Relaxed structures from a DFT study of the aqueous oxidation of the Si-H bond of Si(SiH3)3-H (a cluster model of silicon) by H2O2; 3 further explicit waters

They can include metastable forms and fragments. Learned potentials proposed many of the starting structures.

The reactants' complex (18 H, 5 O and 4 Si atoms, singlet), relaxed in B3LYP-D4 in a continuum of water:
27
pbc="F F F"
Si 0.577 -2.929 1.106
Si 1.632 -1.736 -0.621
Si 2.302 0.373 0.155
Si 0.297 -1.505 -2.542
H 2.864 -2.49 -1
O -2.629 0.041 -0.788
O -1.622 -0.715 -0.083
O -1.612 0.676 2.224
O -1.236 2.273 -1.374
O -0.73 3.118 1.228
H -0.183 -2.021 2.002
H -0.358 -3.951 0.564
H 1.6 -3.63 1.929
H 3.285 0.243 1.264
H 1.131 1.133 0.657
H 2.936 1.16 -0.938
H 1.102 -1.876 -3.739
H -0.146 -0.101 -2.726
H -0.892 -2.392 -2.505
H -1.275 1.561 1.951
H -1.602 -0.264 0.806
H -2.128 0.857 -1.07
H -0.944 0.33 2.836
H -0.392 2.017 -1.778
H -0.999 2.62 -0.483
H -1.189 3.923 1.516
H 0.21 3.283 1.41

The products' complex (18 H, 5 O and 4 Si atoms, singlet), relaxed in B3LYP-D4 in a continuum of water:
27
pbc="F F F"
Si -3.218 -0.408 -0.979
Si -1.213 0.592 -0.257
Si -1.526 2.893 0.096
Si 0.418 0.29 -1.932
H -0.542 -1.037 1.23
O -0.723 -0.049 1.21
O 1.537 1.026 2.333
O -0.169 -2.632 1.206
O 3.381 -0.195 0.723
O 2.3 -2.624 0.079
H -3.037 -1.874 -1.158
H -4.313 -0.191 0.006
H -3.631 0.178 -2.283
H -2.592 3.141 1.103
H -0.267 3.522 0.58
H -1.919 3.539 -1.183
H 0.699 -1.152 -2.163
H -0.082 0.879 -3.205
H 1.696 0.963 -1.576
H 0.686 0.677 1.973
H 1.487 1.986 2.205
H 0.724 -2.675 0.77
H -0.766 -3.111 0.612
H 3.449 0.338 -0.084
H 2.731 0.291 1.292
H 2.695 -1.738 0.287
H 2.197 -2.628 -0.885

An intermediate (18 H, 5 O and 4 Si atoms, singlet), relaxed in B3LYP-D4 in a continuum of water:
27
pbc="F F F"
Si 1.087 -0.567 1.619
Si 0.098 -1.495 -0.3
Si 1.068 -0.964 -2.363
Si 1.184 -3.655 -0.093
H -1.294 -2.041 -0.298
O -2.086 0.333 -1.276
O -0.983 0.367 -0.33
O 0.28 2.613 -0.767
O -0.734 3.61 1.274
O -1.998 1.525 1.777
H 1.087 0.919 1.695
H 2.505 -1.019 1.691
H 0.405 -1.076 2.842
H 0.524 0.246 -3.034
H 0.945 -2.099 -3.323
H 2.527 -0.742 -2.154
H 2.657 -3.634 -0.361
H 0.631 -4.681 -1.034
H 1.053 -4.271 1.267
H -2.501 -0.53 -1.083
H -0.252 3.275 0.383
H -1.665 0.998 0.975
H -0.029 3.02 -1.592
H -0.188 1.716 -0.7
H -0.051 3.762 1.95
H -2.956 1.619 1.663
H -1.315 2.769 1.572
